Relaxed structures from a DFT study of Si3Ge (P-4m2) with Al on 1.56% of the Ge sites (1.9×10²⁰ cm⁻³); ordered alloy, periodic array of neutral dopants, at the undoped r2SCAN lattice

They can include metastable forms, forms that only their symmetry keeps from distorting, and reference structures, such as a clean host or a free molecule. Many lattices were held, and may come from another functional.

A doped cell (1 Al, 63 Ge and 192 Si atoms), relaxed in r2SCAN on the undoped crystal's lattice:
256
Lattice="0 15.5421 10.9852 15.5421 0 -10.9852 0 15.5421 -10.9852" pbc="T T T"
Si 13.606 13.584 -19.217
Si 13.601 15.542 -17.888
Ge 11.652 11.651 -16.47
Ge 11.662 15.542 -16.48
Si 11.652 9.711 -15.069
Si 7.772 13.599 -15.076
Si 11.656 13.599 -15.075
Si 7.772 17.485 -15.076
Si 11.656 17.485 -15.075
Si 11.652 21.374 -15.069
Si 13.6 5.823 -13.729
Si 9.711 9.711 -13.727
Si 13.598 9.713 -13.731
Si 5.828 13.6 -13.733
Si 9.714 13.6 -13.731
Si 13.599 13.599 -13.732
Si 9.714 17.484 -13.731
Si 13.599 17.485 -13.732
Si 13.598 21.371 -13.731
Si 13.601 7.769 -12.389
Si 9.713 11.657 -12.387
Si 13.599 11.656 -12.388
Si 5.839 15.542 -12.384
Si 9.719 15.542 -12.387
Si 13.601 15.542 -12.388
Si 9.713 19.428 -12.387
Si 13.599 19.428 -12.388
Si 13.601 23.315 -12.389
Ge 11.661 3.881 -10.985
Ge 7.771 7.771 -10.985
Ge 11.658 7.769 -10.985
Ge 3.881 11.661 -10.985
Ge 7.769 11.658 -10.985
Ge 11.656 11.656 -10.985
Ge 3.89 15.542 -10.999
Ge 7.779 15.542 -10.986
Ge 11.66 15.542 -10.985
Ge 7.769 19.426 -10.985
Ge 11.656 19.428 -10.985
Ge 11.658 23.315 -10.985
Si 11.664 1.937 -9.583
Si 7.773 5.829 -9.585
Si 11.658 5.825 -9.583
Si 3.884 9.717 -9.583
Si 7.769 9.714 -9.585
Si 11.657 9.713 -9.583
Si 0 13.585 -9.566
Si 3.878 13.605 -9.583
Si 7.769 13.601 -9.582
Si 11.656 13.599 -9.583
Si 0 17.499 -9.566
Si 3.878 17.479 -9.583
Si 7.769 17.483 -9.582
Si 11.656 17.485 -9.583
Si 3.884 21.368 -9.583
Si 7.769 21.371 -9.585
Si 11.657 21.372 -9.583
Si 7.773 25.256 -9.585
Si 11.658 25.259 -9.583
Si 11.664 29.147 -9.583
Si 9.719 1.942 -8.241
Si 13.606 1.958 -8.231
Si 5.831 5.831 -8.243
Si 9.715 5.827 -8.239
Si 13.6 5.828 -8.238
Si 1.942 9.714 -8.238
Si 5.827 9.715 -8.239
Si 9.711 9.711 -8.243
Si 13.6 9.714 -8.24
Si 1.936 13.584 -8.231
Si 5.823 13.6 -8.241
Si 9.713 13.598 -8.239
Si 13.599 13.599 -8.239
Si 1.936 17.5 -8.231
Si 5.823 17.484 -8.241
Si 9.713 17.486 -8.239
Si 13.599 17.485 -8.239
Si 5.827 21.369 -8.239
Si 9.711 21.374 -8.243
Si 13.6 21.37 -8.24
Si 9.715 25.257 -8.239
Si 13.6 25.256 -8.238
Si 9.715 3.884 -6.895
Si 13.589 3.889 -6.885
Si 5.828 7.772 -6.896
Si 9.714 7.77 -6.896
Si 13.599 7.772 -6.895
Si 1.953 11.653 -6.885
Si 5.827 11.658 -6.895
Si 9.711 11.652 -6.901
Si 13.599 11.656 -6.895
Si 1.941 15.542 -6.903
Si 5.825 15.542 -6.896
Si 9.714 15.542 -6.896
Si 13.6 15.542 -6.894
Si 1.953 19.432 -6.885
Si 5.827 19.426 -6.895
Si 9.711 19.432 -6.901
Si 13.599 19.428 -6.895
Si 5.828 23.312 -6.896
Si 9.714 23.314 -6.896
Si 13.599 23.312 -6.895
Si 9.715 27.2 -6.895
Si 13.589 27.195 -6.885
Ge 7.772 0 -5.494
Ge 3.891 3.891 -5.501
Ge 7.771 3.886 -5.494
Ge 11.652 3.891 -5.484
Ge 0 7.77 -5.492
Ge 3.886 7.771 -5.491
Ge 7.771 7.771 -5.493
Ge 11.656 7.771 -5.491
Ge 0 11.657 -5.494
Ge 3.891 11.651 -5.484
Ge 7.771 11.656 -5.494
Ge 11.651 11.652 -5.501
Ge 0 15.542 -5.495
Ge 3.881 15.542 -5.494
Ge 7.77 15.542 -5.494
Ge 11.656 15.542 -5.491
Ge 0 19.428 -5.494
Ge 3.891 19.433 -5.484
Ge 7.771 19.429 -5.494
Ge 11.651 19.433 -5.501
Ge 3.886 23.313 -5.491
Ge 7.771 23.313 -5.493
Ge 11.656 23.313 -5.491
Ge 7.771 27.198 -5.494
Si 3.889 1.953 -4.1
Si 0 5.825 -4.089
Si 3.884 5.827 -4.09
Si 7.77 5.828 -4.089
Si 0 9.714 -4.089
Si 3.89 9.711 -4.084
Si 7.772 9.714 -4.089
Si 11.658 9.715 -4.09
Si 0 13.6 -4.091
Si 3.886 13.599 -4.09
Si 7.77 13.599 -4.091
Si 11.653 13.589 -4.1
Si 0 17.484 -4.091
Si 3.886 17.485 -4.09
Si 7.77 17.485 -4.091
Si 11.653 17.495 -4.1
Si 0 21.37 -4.089
Si 3.89 21.374 -4.084
Si 7.772 21.371 -4.089
Si 11.658 21.369 -4.09
Si 0 25.259 -4.089
Si 3.884 25.257 -4.09
Si 7.77 25.256 -4.089
Si 3.889 29.131 -4.1
Si 1.958 1.936 -2.754
Si 13.584 13.606 -2.754
Si 13.584 17.478 -2.754
Si 5.828 1.942 -2.747
Si 1.942 5.823 -2.744
Si 5.827 5.827 -2.746
Si 9.711 5.831 -2.742
Si 1.944 9.713 -2.746
Si 5.831 9.711 -2.742
Si 9.715 9.715 -2.746
Si 13.6 9.719 -2.744
Si 1.943 13.599 -2.747
Si 5.828 13.6 -2.746
Si 9.714 13.6 -2.747
Si 1.943 17.485 -2.747
Si 5.828 17.484 -2.746
Si 9.714 17.484 -2.747
Si 1.944 21.371 -2.746
Si 5.831 21.373 -2.742
Si 9.715 21.369 -2.746
Si 1.942 25.261 -2.744
Si 5.827 25.257 -2.746
Si 1.937 3.878 -1.402
Si 5.825 3.884 -1.402
Si 1.941 7.769 -1.404
Si 5.829 7.769 -1.401
Si 9.714 7.773 -1.401
Si 1.943 11.656 -1.403
Si 5.83 11.657 -1.402
Si 9.717 11.658 -1.402
Si 13.605 11.664 -1.402
Si 1.941 15.542 -1.403
Si 5.823 15.542 -1.402
Si 9.703 15.542 -1.399
Si 13.585 15.542 -1.419
Si 1.943 19.428 -1.403
Si 5.83 19.428 -1.402
Si 9.717 19.426 -1.402
Si 13.605 19.42 -1.402
Si 1.941 23.315 -1.404
Si 5.829 23.315 -1.401
Si 9.714 23.311 -1.401
Si 1.937 27.207 -1.402
Si 5.825 27.2 -1.402
Al 0 0 0
Ge 0 3.89 0.014
Ge 3.881 3.881 0
Ge 0 7.779 0
Ge 3.884 7.769 0
Ge 7.771 7.771 0
Ge 0 11.66 0
Ge 3.886 11.656 0
Ge 7.773 11.658 0
Ge 11.661 11.661 0
Ge 0 15.542 0
Ge 3.882 15.542 0
Ge 7.763 15.542 0
Ge 11.652 15.542 -0.014
Ge 0 19.424 0
Ge 3.886 19.428 0
Ge 7.773 19.426 0
Ge 0 23.305 0
Ge 3.884 23.315 0
Ge 0 27.194 0.014
Si 0 5.839 1.399
Si 0 9.719 1.402
Si 3.885 9.713 1.402
Si 0 13.601 1.403
Si 3.886 13.599 1.403
Si 7.773 13.601 1.404
Si 0 17.483 1.403
Si 3.886 17.485 1.403
Si 7.773 17.483 1.404
Si 0 21.365 1.402
Si 3.885 21.372 1.402
Si 0 25.245 1.399
Si 1.942 5.828 2.747
Si 1.942 9.714 2.746
Si 5.831 9.711 2.742
Si 1.943 13.599 2.747
Si 5.829 13.598 2.746
Si 9.719 13.6 2.744
Si 1.943 17.485 2.747
Si 5.829 17.486 2.746
Si 1.942 21.37 2.746
Si 1.943 7.772 4.091
Si 1.943 11.656 4.09
Si 5.831 11.652 4.084
Si 1.942 15.542 4.091
Si 5.828 15.542 4.089
Si 9.717 15.542 4.089
Si 1.943 19.428 4.09
Si 5.831 19.432 4.084
Si 1.943 23.312 4.091
Ge 0 7.772 5.494
Ge 0 11.662 5.494
Ge 3.891 11.652 5.484
Ge 0 15.542 5.495
Ge 3.886 15.542 5.494
Ge 0 19.423 5.494
Si 0 13.601 6.903
Si 0 17.483 6.903
Si 1.958 13.606 8.231
Si 1.957 15.542 9.566
